Computed properties of Tl2NiH4 (I4/mmm)

Tl2NiH4 was built from Rb2NiH4 (I4/mmm; itself a constructed crystal) by replacing Rb by Tl.

We optimised the atoms and lattice with plane-wave r2SCAN in VASP, keeping the symmetry. We then ran RPA@r2SCAN (VASP) on the result. For comparison we relaxed it with PBEsol (VASP) and the machine-learned potential PET-OMat-S.

Computing times, on virtual CPUs of a shared Intel Xeon server
Method | k-points | One run
r2SCAN (VASP) | 9×9×9 | 3 min on 4 CPUs
PBEsol (VASP) | 9×9×9 | 81 s on 1 CPU
SCAN (VASP) | 9×9×9 | 6 min on 2 CPUs
mTASK (VASP) | 9×9×9 | 13 min on 2 CPUs
HSE06 (VASP) | 5×5×5 | 9 min on 16 CPUs
RPA@r2SCAN (VASP) | n/a | 1.9 h on 16 CPUs
PET-OMat-S | n/a | under 1 s on 1 CPU
One run is the wall time to compute the 7-atom cell from scratch, at fixed geometry with those k-points, plus any analysis of its bands, orbitals and charges, which differs between methods. The RPA's time for a cell covers about twenty starts of its program, on the primitive cell and several k-meshes, which count as one run.

The cell's proportions changed by 26% as it relaxed. A machine-learned potential finds that this structure, once disturbed, distorts and gains at least 29 meV per atom. The properties listed below are for a state with no moment on Ni. The RPA's numerical error is about 5 meV per atom in a crystal with a clear gap and 15 in one without, or at times three times that, so it doesn't resolve smaller differences. Its formation energies count from magnetic elements whose own energies can be 0.1 to 0.2 eV per atom off. The density of states is a broadened average over interpolated bands, and can be 20% or more from the value at the Fermi level itself.

The crystal is tetragonal, I4/mmm (No. 139), with a = 4.940 Å, c = 8.211 Å. Its sites are H 8h (0.217, 0.217, 0); Ni 2a (0, 0, 0); Tl 4d (0, 1/2, 1/4).

Property | Method and value
Formation energy (eV/atom) | r2SCAN gives 0.225, PBEsol gives 0.202, RPA@r2SCAN gives 0.320, PET-OMat-S gives 0.191
Volume per atom (Å³) | r2SCAN gives 14.31, PBEsol gives 12.96, PET-OMat-S gives 15.00
Density of states at E_F (states/eV per atom) | r2SCAN gives 0.22, PBEsol gives 0.23
Highest phonon at Γ (cm⁻¹) | PET-OMat-S gives 1808

It has no band gap in r2SCAN, and the states at the Fermi level are mainly Ni d and Tl s.

At 0 K, r2SCAN finds a vibration that is very soft or unstable. In r2SCAN it is unstable against its elements.